Relaxed structures from a DFT study of the I2 stacking fault on (0001) in a random hcp Ru0.667Mo0.333 alloy

They can include metastable forms and reference structures, such as a clean host or a free molecule. Learned potentials proposed many of the starting structures, and made any amorphous part.

The alloy (Mo24Ru48), relaxed in r2SCAN:
72
Lattice="8.2194 -4.7455 0 0 9.4909 0 1.3699 0.7909 13.154" pbc="T T T"
Mo 5.443 3.136 1.045
Mo 6.808 5.575 1.036
Mo 8.304 -1.613 1.143
Mo 5.496 -1.49 1.12
Ru 1.37 0.744 1.127
Ru 4.113 0.804 1.092
Ru 6.87 0.8 1.12
Ru 2.765 3.199 1.088
Ru 8.197 3.191 1.116
Ru 1.355 5.544 1.148
Ru 4.085 5.569 1.081
Ru 2.724 7.902 1.095
Mo 2.703 1.616 3.156
Ru 8.198 1.572 3.238
Ru 2.732 6.318 3.233
Ru 8.204 -3.15 3.291
Mo 4.065 -0.831 3.273
Ru 6.865 -0.785 3.265
Ru 5.499 1.564 3.281
Ru 1.38 3.97 3.331
Mo 4.125 4.016 3.322
Ru 5.482 6.302 3.265
Ru 1.364 8.695 3.291
Mo 6.92 3.951 3.376
Mo 1.334 0.766 5.418
Mo 4.186 0.822 5.413
Mo 1.389 5.582 5.425
Mo 5.544 -1.604 5.455
Ru 8.258 -1.583 5.469
Ru 6.847 0.792 5.475
Ru 2.769 3.175 5.474
Ru 5.48 3.195 5.469
Ru 8.215 3.175 5.477
Ru 4.073 5.547 5.497
Ru 6.87 5.538 5.503
Ru 2.738 7.931 5.472
Ru 8.215 -3.175 7.626
Ru 6.843 -0.777 7.609
Ru 5.476 1.593 7.627
Ru 8.197 1.551 7.616
Mo 1.364 3.943 7.65
Ru 4.116 3.951 7.603
Ru 6.847 3.954 7.634
Ru 2.769 6.274 7.649
Ru 5.466 6.323 7.613
Mo 4.122 -0.824 7.736
Mo 2.739 1.534 7.662
Mo 1.345 8.614 7.706
Mo 6.804 0.782 9.748
Ru 5.534 -1.626 9.81
Ru 8.181 -1.641 9.816
Ru 1.394 0.82 9.781
Ru 5.477 3.153 9.777
Ru 8.184 3.183 9.843
Ru 6.844 5.528 9.809
Mo 4.186 5.564 9.814
Ru 4.108 0.808 9.855
Mo 2.689 3.162 9.896
Mo 1.333 5.702 9.854
Ru 2.767 7.974 9.887
Ru 6.793 -2.405 12.029
Mo 5.361 -0.085 12.033
Mo 8.296 -0.111 12.037
Mo 6.927 2.359 12.015
Ru 2.712 -0.036 12.082
Ru 1.365 2.347 12.065
Mo 4.046 2.445 12.123
Ru 8.226 4.73 12.082
Ru 2.755 4.775 12.063
Ru 5.518 4.751 12.091
Ru 1.36 7.128 12.092
Ru 4.08 7.104 12.104

The alloy (Mo24Ru48), relaxed in r2SCAN:
72
Lattice="8.2218 -4.7468 0 0 9.4937 0 -1.3703 -0.7911 13.1486" pbc="T T T"
Ru 4.111 -2.347 1.093
Ru -0.015 -0.053 1.114
Ru 2.718 0.033 1.099
Mo 5.394 -0.044 1.091
Ru 1.436 2.431 1.098
Ru 4.1 2.379 1.132
Mo 6.864 2.444 1.112
Mo 0.087 4.711 1.092
Ru 2.736 4.739 1.137
Ru 1.376 7.097 1.133
Mo 6.882 -2.481 1.212
Ru 5.481 4.726 1.155
Mo 2.772 -1.574 3.195
Ru 6.861 -3.988 3.329
Ru 5.504 -1.586 3.331
Mo 1.299 0.845 3.31
Mo 4.168 0.812 3.304
Ru 6.859 0.794 3.323
Ru 5.51 3.137 3.325
Ru 0.013 3.194 3.286
Ru 2.751 3.158 3.295
Ru 4.109 5.546 3.283
Ru 0.012 7.897 3.341
Mo 1.402 5.531 3.363
Mo 4.112 -2.351 5.429
Mo 5.473 4.737 5.383
Mo 6.957 -2.389 5.467
Ru 0.022 -0.055 5.488
Ru 5.502 0.029 5.481
Ru 1.414 2.399 5.467
Ru 4.095 2.389 5.491
Ru 6.889 2.376 5.464
Ru -0.005 4.737 5.495
Ru 2.736 4.74 5.479
Ru 1.377 7.108 5.502
Mo 2.748 0.009 5.591
Mo 5.472 -1.559 7.592
Ru 4.101 0.785 7.642
Mo 5.513 3.097 7.608
Ru 6.826 -3.98 7.675
Ru 2.719 -1.601 7.7
Mo 1.317 0.818 7.714
Ru 6.855 0.78 7.655
Ru 0.024 3.197 7.693
Ru 2.745 3.159 7.683
Ru 1.345 5.549 7.655
Ru 0.024 7.917 7.679
Mo 4.078 5.502 7.803
Mo 6.851 -2.363 9.759
Ru 4.106 -2.346 9.842
Ru -0.016 -0.003 9.846
Ru 2.722 -0.014 9.831
Ru 1.371 2.368 9.847
Mo 6.855 2.427 9.833
Ru 2.69 4.743 9.827
Ru -0.008 4.766 9.837
Ru 1.358 7.107 9.822
Mo 5.469 0.033 9.872
Mo 4.055 2.42 9.889
Ru 5.466 4.796 9.875
Ru 2.71 -1.553 11.984
Ru 1.367 0.801 11.977
Ru 4.079 0.811 12.037
Ru 6.83 0.768 11.998
Ru 0.03 3.205 11.996
Ru 2.738 3.166 12.043
Ru 5.476 3.162 12.041
Ru 1.312 5.53 11.986
Mo 4.003 5.482 11.992
Mo 6.914 -3.994 12.085
Mo 5.447 -1.566 12.107
Mo 0.058 7.862 12.12

The alloy (Mo24Ru48), relaxed in r2SCAN:
72
Lattice="8.2218 -4.7468 0 0 9.4937 0 0 -1.5823 13.152" pbc="T T T"
Ru 2.796 -1.578 1.048
Ru 5.46 -1.541 1.039
Ru 4.101 0.787 1.037
Ru 2.733 3.174 1.047
Ru 5.416 3.155 1.038
Mo 1.442 5.598 1.033
Ru 6.845 -3.894 1.089
Ru 1.387 0.819 1.062
Mo 6.771 0.882 1.097
Mo 8.196 3.322 1.14
Ru 4.097 5.513 1.057
Mo 0.005 3.143 1.219
Mo 4.034 -2.44 3.161
Ru 8.214 -4.713 3.32
Ru 6.824 -2.392 3.346
Mo 5.521 -0.025 3.307
Ru 8.206 -0.001 3.331
Mo 2.609 0.066 3.285
Ru 6.896 2.329 3.305
Ru 1.391 2.414 3.307
Ru 4.138 2.368 3.296
Ru 5.468 4.728 3.28
Ru 1.337 7.107 3.31
Mo 2.761 4.644 3.384
Mo 5.497 -3.148 5.427
Mo 6.838 3.95 5.425
Ru 1.398 -0.846 5.503
Ru 6.88 -0.77 5.517
Mo 0.105 1.563 5.521
Ru 2.796 1.582 5.482
Ru 5.47 1.607 5.51
Ru 1.359 3.96 5.532
Ru 4.11 3.953 5.51
Ru 0.031 6.334 5.505
Ru 2.757 6.315 5.498
Mo 4.14 -0.784 5.565
Mo 6.85 -2.351 7.617
Ru 5.469 -0.005 7.647
Mo 6.883 2.31 7.593
Ru 2.719 4.761 7.638
Ru 8.211 -4.783 7.667
Ru 4.095 -2.394 7.68
Mo 2.697 0.019 7.674
Ru 1.416 2.402 7.672
Ru 4.128 2.369 7.656
Ru 0.004 4.724 7.671
Ru 1.407 7.116 7.674
Mo 5.442 4.721 7.808
Mo 0.05 1.573 9.734
Mo 0.021 6.381 9.836
Ru 5.477 -3.138 9.875
Ru 1.381 -0.799 9.881
Ru 4.086 -0.812 9.858
Mo 6.841 -0.775 9.893
Ru 2.759 1.581 9.887
Mo 5.431 1.632 9.925
Ru 4.067 3.939 9.855
Ru 1.372 3.965 9.872
Ru 6.85 3.981 9.885
Ru 2.76 6.328 9.856
Ru 4.118 -2.332 12.026
Ru 2.727 0.017 11.994
Ru 5.456 -0.004 12.02
Ru 6.814 2.315 12.044
Ru 1.362 2.386 12.011
Ru 4.099 2.37 12.042
Ru 0.017 4.716 12.048
Ru 2.731 4.748 11.985
Mo 5.439 4.731 11.996
Mo 1.412 7.047 12.021
Mo 8.212 -4.836 12.063
Mo 6.931 -2.416 12.06

The alloy (Mo24Ru48), relaxed in r2SCAN:
72
Lattice="8.2218 -4.7468 0 0 9.4937 0 1.3703 -0.7911 13.1498" pbc="T T T"
Ru 6.835 -3.947 1.035
Ru 5.46 3.171 1.047
Mo 1.364 5.529 1.001
Ru 2.751 7.894 1.045
Ru 5.463 -1.599 1.057
Mo 6.744 0.735 1.058
Ru 1.387 0.787 1.054
Ru 4.07 0.77 1.054
Ru 2.753 3.166 1.086
Mo 8.181 3.21 1.121
Ru 4.085 5.533 1.073
Mo 8.271 -1.637 1.172
Mo 4.171 -0.837 3.232
Ru 5.467 6.332 3.192
Ru 1.389 8.683 3.24
Ru 8.238 -3.23 3.267
Ru 6.925 -0.782 3.275
Mo 2.655 1.604 3.274
Ru 8.18 1.59 3.269
Mo 5.539 1.688 3.254
Ru 1.347 3.98 3.282
Ru 4.1 3.976 3.258
Ru 6.839 3.973 3.255
Mo 2.732 6.297 3.316
Mo 6.755 -2.344 5.355
Mo 8.279 4.705 5.391
Ru 2.763 -0.057 5.481
Ru 8.199 0.061 5.461
Mo 1.426 2.427 5.547
Ru 4.14 2.412 5.472
Ru 6.855 2.446 5.532
Ru 2.8 4.725 5.533
Ru 5.441 4.73 5.536
Ru 4.114 7.09 5.52
Ru 1.392 7.157 5.54
Mo 5.527 0.028 5.569
Mo 8.219 -1.547 7.62
Ru 2.782 -1.559 7.672
Ru 5.478 -1.59 7.69
Ru 1.353 0.761 7.676
Mo 4.068 0.815 7.729
Ru 6.827 0.783 7.691
Mo 8.251 3.059 7.667
Ru 2.78 3.188 7.713
Ru 5.497 3.179 7.672
Ru 1.378 5.493 7.696
Ru 4.097 5.561 7.701
Mo 6.845 5.511 7.775
Mo 1.395 2.377 9.737
Ru 4.127 -2.364 9.845
Ru 5.448 4.734 9.833
Ru 2.746 4.757 9.849
Mo 1.406 7.193 9.833
Ru 8.217 -4.718 9.873
Ru 6.838 -2.351 9.88
Ru 2.748 0.004 9.873
Ru 5.458 -0.028 9.862
Mo 8.203 0.046 9.879
Ru 4.135 2.373 9.874
Mo 6.781 2.434 9.906
Mo 8.295 -1.599 12.034
Ru 4.107 0.81 12.031
Ru 2.756 3.173 12.028
Ru 1.391 5.513 12.035
Ru 4.109 5.535 12.024
Mo 6.797 5.508 12.018
Mo 2.802 7.853 12.049
Ru 5.494 -1.557 12.055
Mo 1.363 0.722 12.076
Ru 6.825 0.803 12.066
Ru 8.196 3.093 12.059
Ru 5.466 3.164 12.084

The alloy (Mo24Ru48), relaxed in r2SCAN:
72
Lattice="8.2218 -4.7468 0 0 9.4937 0 -1.3703 0.7911 13.1453" pbc="T T T"
Mo 1.379 5.531 1.011
Ru 6.837 -3.936 1.109
Ru 5.459 -1.598 1.089
Ru 1.379 0.792 1.104
Ru 4.069 0.786 1.056
Mo 6.741 0.756 1.069
Ru 2.757 3.174 1.087
Ru 5.453 3.185 1.056
Ru 4.093 5.539 1.116
Ru 2.734 7.901 1.061
Mo 0.032 3.117 1.211
Mo -0.024 7.969 1.158
Ru 5.477 -3.158 3.229
Mo 4.136 -0.769 3.195
Mo 2.653 1.637 3.246
Mo 5.537 1.598 3.235
Ru 6.861 3.946 3.233
Ru 0.006 6.333 3.247
Ru 6.859 -0.801 3.286
Ru -0.015 1.56 3.286
Ru 4.115 3.937 3.251
Ru 1.387 3.999 3.251
Mo 2.783 6.342 3.315
Ru 1.372 8.7 3.291
Mo 5.484 -1.636 5.427
Ru 5.461 3.135 5.413
Mo 0.083 3.239 5.411
Ru 4.096 5.492 5.433
Ru -0.003 7.907 5.392
Ru 2.719 -1.562 5.472
Ru 1.378 0.749 5.468
Ru 6.886 0.8 5.46
Ru 2.765 3.221 5.464
Mo 6.891 5.442 5.454
Ru 1.383 5.557 5.469
Mo 4.043 0.819 5.56
Mo 5.522 0.027 7.614
Mo 5.502 4.678 7.599
Ru 6.879 -2.436 7.651
Ru 0.049 -0.016 7.72
Ru 2.768 -0.027 7.701
Mo 1.391 2.346 7.71
Ru 4.085 2.391 7.688
Ru 6.844 2.377 7.683
Ru 0.028 4.768 7.696
Ru 2.708 4.797 7.658
Ru 1.327 7.13 7.71
Mo 4.034 7.102 7.756
Mo 6.867 -0.806 9.772
Mo 5.458 1.632 9.848
Ru 5.476 -3.135 9.875
Ru 1.393 -0.789 9.895
Ru 4.128 -0.768 9.917
Ru 0.002 1.601 9.876
Ru 2.713 1.56 9.904
Ru 1.395 3.948 9.888
Mo 4.066 4.009 9.893
Mo 6.889 4.024 9.878
Ru -0.013 6.336 9.874
Ru 2.71 6.323 9.872
Ru 2.761 0.023 12.046
Ru 1.351 2.399 12.021
Ru 6.874 2.356 12.041
Ru 5.455 4.692 12.048
Ru 0.012 4.757 12.006
Ru 1.368 7.121 12.009
Mo 4.067 7.093 12.004
Mo 0.057 9.449 12.016
Mo 6.836 -2.439 12.078
Mo 5.562 -0.003 12.053
Ru 4.092 2.397 12.052
Ru 2.731 4.746 12.051

The alloy (Mo24Ru48), relaxed in r2SCAN:
72
Lattice="8.2218 -4.7468 0 0 9.4937 0 0 1.5823 13.1555" pbc="T T T"
Ru 2.753 3.166 1.049
Mo 1.382 5.539 0.992
Ru 2.74 7.897 1.037
Ru 5.476 -1.585 1.076
Ru 1.381 0.78 1.063
Ru 4.076 0.786 1.053
Mo 6.757 0.758 1.081
Ru 5.454 3.177 1.051
Mo 8.194 3.224 1.125
Ru 4.083 5.531 1.096
Ru 6.842 5.54 1.104
Mo 0.035 3.116 1.202
Mo 4.135 -0.793 3.18
Ru 5.477 6.328 3.228
Ru 6.86 -0.8 3.317
Ru 0.01 1.546 3.276
Mo 2.666 1.634 3.273
Mo 5.536 1.601 3.258
Ru 4.123 3.948 3.267
Ru 6.866 3.93 3.282
Ru 1.387 3.987 3.271
Ru 0.005 6.323 3.286
Ru 1.379 8.692 3.285
Mo 2.766 6.317 3.379
Mo 0.098 3.149 5.403
Ru 2.792 3.162 5.429
Ru 4.113 5.527 5.446
Mo 6.852 5.492 5.371
Ru 0.029 7.911 5.392
Mo 5.52 -1.602 5.457
Ru 1.396 0.74 5.454
Mo 4.142 0.773 5.517
Ru 6.866 0.808 5.464
Ru 5.468 3.177 5.454
Ru 1.358 5.531 5.454
Ru 2.753 7.905 5.467
Ru 8.183 -3.136 7.619
Ru 5.454 1.575 7.611
Mo 6.889 3.874 7.61
Ru 1.406 3.989 7.623
Ru 4.125 4.006 7.645
Ru 0.024 6.332 7.605
Ru 2.724 6.31 7.581
Ru 1.372 8.721 7.615
Ru 4.078 -0.801 7.672
Mo 6.836 -0.665 7.693
Mo 2.625 1.597 7.674
Mo 5.428 6.319 7.746
Mo 6.8 2.34 9.844
Mo 0.104 4.742 9.803
Mo 0.036 9.573 9.813
Ru 6.846 -2.365 9.873
Ru 2.776 0 9.891
Ru 5.427 0.002 9.871
Ru 1.373 2.389 9.853
Ru 4.068 2.354 9.92
Ru 2.788 4.776 9.876
Ru 4.086 7.136 9.885
Ru 1.372 7.152 9.892
Mo 5.398 4.766 9.961
Mo 6.928 0.791 12.032
Ru 1.378 5.555 12.044
Ru 0.017 7.895 12.047
Mo 5.439 -1.612 12.06
Mo 8.179 -1.643 12.081
Mo 1.407 0.757 12.054
Ru 4.135 0.823 12.066
Ru 2.711 3.197 12.056
Ru 5.467 3.178 12.085
Ru 4.097 5.548 12.09
Ru 6.835 5.486 12.093
Ru 2.736 7.911 12.059

The alloy (Mo24Ru48), relaxed in r2SCAN:
72
Lattice="8.2218 -4.7468 0 0 9.4937 0 1.3703 0.7911 13.1515" pbc="T T T"
Mo 1.363 5.553 1.027
Ru 5.478 -1.577 1.106
Ru 1.381 0.785 1.096
Ru 4.09 0.792 1.082
Mo 6.769 0.786 1.079
Ru 2.743 3.177 1.099
Ru 5.462 3.179 1.105
Mo 8.195 3.259 1.133
Ru 4.079 5.54 1.134
Ru 6.839 5.563 1.115
Ru 2.719 7.892 1.087
Mo 8.236 -1.615 1.161
Mo 4.118 -0.798 3.17
Ru 4.119 3.945 3.243
Ru 5.482 6.326 3.236
Ru 8.227 -3.188 3.273
Ru 6.868 -0.791 3.314
Mo 2.661 1.641 3.262
Mo 5.526 1.596 3.278
Ru 8.223 1.587 3.305
Ru 6.866 3.929 3.281
Ru 1.383 3.996 3.251
Mo 2.76 6.314 3.339
Ru 1.367 8.691 3.278
Mo 5.478 -1.561 5.395
Mo 8.318 -1.602 5.43
Ru 8.248 3.174 5.446
Mo 6.844 5.529 5.373
Ru 1.391 0.734 5.481
Ru 6.875 0.817 5.476
Ru 2.776 3.187 5.463
Ru 5.469 3.19 5.491
Ru 1.359 5.534 5.477
Ru 4.113 5.538 5.494
Ru 2.747 7.901 5.498
Mo 4.118 0.802 5.552
Ru 8.192 -3.199 7.63
Mo 6.86 -0.774 7.607
Ru 5.466 1.569 7.606
Ru 8.225 1.577 7.621
Mo 6.878 3.861 7.616
Ru 1.387 3.976 7.622
Ru 4.116 3.957 7.627
Ru 2.726 6.34 7.593
Ru 1.388 8.706 7.607
Ru 4.105 -0.814 7.66
Mo 2.69 1.614 7.668
Mo 5.473 6.284 7.764
Mo 8.258 -1.628 9.722
Ru 5.472 -1.524 9.843
Ru 4.082 0.763 9.786
Mo 6.802 0.807 9.844
Ru 2.741 3.21 9.841
Ru 1.433 5.525 9.787
Ru 4.088 5.543 9.81
Ru 2.749 7.898 9.786
Ru 1.347 0.737 9.853
Mo 5.385 3.216 9.867
Mo 8.343 3.179 9.894
Ru 6.877 5.527 9.855
Mo 2.815 -0.066 11.984
Mo 8.269 0.045 12.003
Ru 2.754 4.748 12.031
Ru 1.358 7.099 12.043
Mo 6.763 -2.401 12.078
Ru 5.506 0.05 12.092
Mo 1.406 2.293 12.052
Ru 4.089 2.399 12.098
Ru 6.826 2.418 12.073
Ru 8.158 4.718 12.089
Ru 5.49 4.771 12.09
Ru 4.105 7.116 12.071
